Relaxed structures: CsCo3O6

Films of CsCo3O6 were cut with (010) or (100) faces. Each has the bulk's composition, and bare surfaces. Indices refer to the conventional cell of the ordered crystal (C2/m). The in-plane lattice was held at the bulk's, and all atoms relaxed.

CsCo3O6 (C2/m), spin-polarized, relaxed in PBEsol:
{"group": "C2/m", "cell": {"a": 4.842, "b": 8.386, "c": 7.086, "beta": 103.03}, "sites": [["Co", "2d", 0, 0.5, 0.5], ["Co", "4h", 0, 0.1669, 0.5], ["Cs", "2a", 0, 0, 0], ["O", "4i", 0.2119, 0, 0.6358], ["O", "8j", 0.2116, 0.3331, 0.6367]]}

The (010) surface of CsCo3O6 (C2/m), 8.4 Å film, spin-polarized, relaxed in r2SCAN:
20
Lattice="7.2192 0.0298 0 -1.0922 4.7109 0 0 0 19.9928" pbc="T T F"
O 4.264 1.161 6.469
O 1.863 3.58 6.469
Co 3.063 2.37 6.624
Co 3.61 0.015 7.881
Cs -0.546 2.355 7.874
O 2.257 1.308 7.966
O 3.87 3.433 7.966
O 4.335 1.005 9.271
Co 3.063 2.37 9.309
O 1.792 3.735 9.271
Co 3.61 0.015 10.684
O 2.339 1.38 10.722
O 3.788 3.361 10.722
O 4.416 1.077 12.027
O 1.711 3.663 12.027
Cs 0 0 12.119
Co 3.063 2.37 12.112
Co 3.61 0.015 13.369
O 2.409 1.225 13.523
O 3.718 3.516 13.523

The (010) surface of CsCo3O6 (C2/m), 8.4 Å film, spin-polarized, relaxed in PBEsol:
20
Lattice="7.0859 -0.0003 0 -1.0917 4.7178 0 0 0 19.9928" pbc="T T F"
O 4.194 1.138 6.551
O 1.8 3.58 6.551
Co 2.997 2.359 6.809
Co 3.543 0 7.878
Cs -0.546 2.359 7.876
O 2.139 1.229 7.993
O 3.855 3.489 7.993
O 4.259 0.999 9.298
Co 2.997 2.359 9.289
O 1.735 3.718 9.298
Co 3.543 0 10.704
O 2.281 1.359 10.695
O 3.713 3.358 10.695
O 4.401 1.13 12
O 1.593 3.588 12
Cs 0 0 12.117
Co 2.997 2.359 12.115
Co 3.543 0 13.184
O 2.346 1.221 13.442
O 3.648 3.496 13.442

The (100) surface of CsCo3O6 (C2/m), 9.4 Å film, spin-polarized, relaxed in r2SCAN:
40
Lattice="7.2192 0 0 0 8.3746 0 0 0 22.0752" pbc="T T F"
O 4.953 1.4 6.54
O 4.932 4.187 6.531
O 4.953 6.975 6.54
Cs 0.6 4.187 7.319
Co 4.42 0 7.481
Co 4.396 2.785 7.489
Co 4.396 5.59 7.489
O 3.505 1.391 8.412
O 3.486 4.187 8.413
O 3.505 6.983 8.412
O 5.561 0 8.883
O 5.563 2.798 8.875
O 5.563 5.576 8.875
Co 4.751 4.187 9.847
Cs 1.181 0 9.897
Co 4.767 1.397 9.851
Co 4.767 6.977 9.851
O 4.018 0 10.828
O 3.996 2.787 10.824
O 3.996 5.587 10.824
O 5.982 4.187 11.247
O 6.003 1.4 11.251
O 6.003 6.975 11.251
Co 5.248 0 12.228
Co 5.232 2.79 12.225
Cs 1.599 4.187 12.178
Co 5.232 5.584 12.225
O 4.437 1.389 13.2
O 4.438 4.187 13.193
O 4.437 6.986 13.2
O 6.513 0 13.662
O 6.495 2.796 13.663
O 6.495 5.579 13.663
Co 5.603 1.403 14.587
Co 5.579 4.187 14.595
Co 5.603 6.972 14.587
Cs 2.18 0 14.756
O 5.067 0 15.544
O 5.046 2.787 15.536
O 5.046 5.587 15.536

The (100) surface of CsCo3O6 (C2/m), 9.4 Å film, spin-polarized, relaxed in PBEsol:
40
Lattice="7.0859 0 0 0 8.3863 0 0 0 22.0752" pbc="T T F"
O 4.806 1.403 6.547
O 4.797 4.193 6.542
O 4.806 6.983 6.547
Cs 0.551 4.193 7.273
Co 4.289 0 7.485
Co 4.272 2.788 7.497
Co 4.272 5.599 7.497
O 3.392 1.393 8.43
O 3.371 4.193 8.429
O 3.392 6.993 8.43
O 5.453 0 8.891
O 5.457 2.804 8.887
O 5.457 5.583 8.887
Co 4.678 1.4 9.842
Co 4.66 4.193 9.837
Co 4.678 6.987 9.842
Cs 1.15 0 9.895
O 3.939 0 10.823
O 3.914 2.791 10.817
O 3.914 5.595 10.817
O 5.901 1.402 11.259
O 5.876 4.193 11.253
O 5.901 6.985 11.259
Co 5.155 0 12.239
Co 5.137 2.793 12.233
Cs 1.579 4.193 12.18
Co 5.137 5.593 12.233
O 4.357 1.39 13.188
O 4.362 4.193 13.184
O 4.357 6.997 13.188
O 6.443 0 13.646
O 6.423 2.8 13.645
O 6.423 5.587 13.645
Co 5.543 1.406 14.579
Co 5.526 4.193 14.59
Co 5.543 6.981 14.579
Cs 2.178 0 14.802
O 5.018 0 15.534
O 5.009 2.79 15.529
O 5.009 5.596 15.529
